Relaxed surfaces of TeSe2MgCa2 (Immm)

Miller indices refer to the conventional cell with roughly a = 4.2 Å, b = 12.5 Å, c = 5.9 Å. A slab's termination, or an adsorbate's site, needn't be the most stable one. Unless it was free, the lattice is the bulk crystal's, which may come from another functional.

A (130) slab (10 Ca, 5 Mg, 10 Se and 5 Te atoms), relaxed in r2SCAN+rVV10:
30
Lattice="5.904 0 0 -2.952 8.8779 0 0 0 27.0945" pbc="T T F"
Te 0 5.937 7.337
Ca 0 2.849 7.574
Se 2.952 8.763 7.566
Se 2.952 3.038 7.75
Ca 2.952 0.115 7.756
Mg 2.952 5.849 7.908
Mg 2.952 2.902 10.528
Se 2.952 5.816 10.532
Ca 2.952 8.783 10.474
Te 0 2.986 10.598
Ca 0 6.048 10.593
Se 2.952 0.093 10.679
Ca 2.952 5.785 13.441
Te 0 0 13.547
Mg 2.952 0 13.547
Se 2.952 2.84 13.485
Se 0 6.038 13.61
Ca 0 3.093 13.654
Se 0 8.785 16.416
Ca 2.952 2.83 16.501
Te 2.952 5.892 16.497
Ca 0 0.095 16.621
Se 0 3.062 16.563
Mg 0 5.975 16.567
Mg 0 3.029 19.187
Se 0 5.84 19.345
Ca 0 8.763 19.338
Se 0 0.115 19.528
Ca 2.952 6.029 19.521
Te 2.952 2.941 19.758

A (001) slab (10 Ca, 5 Mg, 10 Se and 5 Te atoms), relaxed in r2SCAN+rVV10:
30
Lattice="4.1855 0 0 0 12.554 0 0 0 26.8281" pbc="T T F"
Te 0 0 7.334
Ca 2.093 2.301 7.547
Se 0 4.389 7.488
Se 0 8.165 7.488
Ca 2.093 10.253 7.547
Mg 2.093 6.277 7.751
Mg 0 0 10.329
Se 2.093 1.944 10.434
Se 2.093 10.61 10.434
Ca 0 4.016 10.452
Ca 0 8.538 10.452
Te 2.093 6.277 10.564
Te 0 0 13.414
Ca 2.093 2.24 13.414
Se 0 4.306 13.414
Mg 2.093 6.277 13.414
Se 0 8.248 13.414
Ca 2.093 10.314 13.414
Te 2.093 6.277 16.264
Se 2.093 1.944 16.394
Ca 0 4.016 16.376
Ca 0 8.538 16.376
Se 2.093 10.61 16.394
Mg 0 0 16.499
Mg 2.093 6.277 19.077
Ca 2.093 2.301 19.281
Se 0 4.389 19.34
Se 0 8.165 19.34
Ca 2.093 10.253 19.281
Te 0 0 19.494

A (150) slab (20 Ca, 10 Mg, 20 Se and 10 Te atoms), relaxed in r2SCAN+rVV10:
60
Lattice="5.904 0 0 0 24.4041 0 0 0 25.7855" pbc="T T F"
Te 0 0.191 7.27
Mg 2.952 0.382 7.918
Se 0 15.218 7.961
Se 2.952 2.942 8.267
Ca 2.952 15.4 8.286
Ca 0 3.007 8.454
Ca 0 17.942 8.818
Ca 2.952 5.711 9.025
Se 0 5.835 9.147
Se 2.952 18.089 9.091
Te 2.952 8.704 9.363
Te 0 20.893 9.474
Mg 0 8.531 9.942
Mg 2.952 20.62 9.997
Se 0 11.252 10.349
Se 2.952 23.601 10.283
Ca 0 23.818 10.311
Ca 2.952 11.5 10.51
Ca 0 14.192 10.69
Se 2.952 14.37 10.952
Ca 2.952 2.106 11.079
Se 0 2.257 11.311
Mg 0 5.03 11.734
Mg 2.952 17.177 11.728
Te 0 17.185 11.752
Te 2.952 5.027 11.997
Se 0 7.795 12.482
Se 2.952 20.009 12.549
Ca 2.952 8.013 12.561
Ca 0 20.171 12.552
Ca 0 10.647 13.224
Ca 2.952 22.893 13.234
Se 0 23.056 13.236
Se 2.952 10.865 13.304
Te 0 13.633 13.789
Te 2.952 1.475 14.034
Mg 0 1.483 14.057
Mg 2.952 13.63 14.051
Se 2.952 16.403 14.475
Ca 0 16.555 14.706
Se 0 4.29 14.834
Ca 2.952 4.468 15.096
Ca 0 7.16 15.276
Se 2.952 7.408 15.437
Ca 2.952 19.246 15.475
Se 0 19.463 15.503
Mg 2.952 10.129 15.844
Mg 0 22.444 15.788
Te 2.952 22.171 16.311
Te 0 9.956 16.423
Se 2.952 12.825 16.638
Se 0 0.572 16.694
Ca 0 12.949 16.761
Ca 2.952 0.718 16.967
Ca 2.952 15.653 17.331
Ca 0 3.26 17.5
Se 0 15.718 17.518
Se 2.952 3.442 17.824
Mg 0 18.278 17.867
Te 2.952 18.469 18.515

A (010) slab (8 Ca, 4 Mg, 8 Se and 4 Te atoms), relaxed in r2SCAN+rVV10:
24
Lattice="5.904 0 0 0 8.371 0 0 0 27.574" pbc="T T F"
Te 0 0 7.342
Mg 2.952 0 7.996
Se 2.952 2.065 9.529
Se 2.952 6.306 9.529
Ca 0 1.966 9.721
Ca 0 6.405 9.721
Ca 2.952 4.185 11.469
Ca 2.952 0 11.613
Se 0 4.185 11.719
Se 0 0 11.874
Mg 0 2.112 13.787
Te 2.952 2.15 13.787
Te 2.952 6.221 13.787
Mg 0 6.259 13.787
Se 0 0 15.7
Se 0 4.185 15.855
Ca 2.952 0 15.961
Ca 2.952 4.185 16.105
Ca 0 1.966 17.853
Ca 0 6.405 17.853
Se 2.952 2.065 18.045
Se 2.952 6.306 18.045
Mg 2.952 0 19.578
Te 0 0 20.232
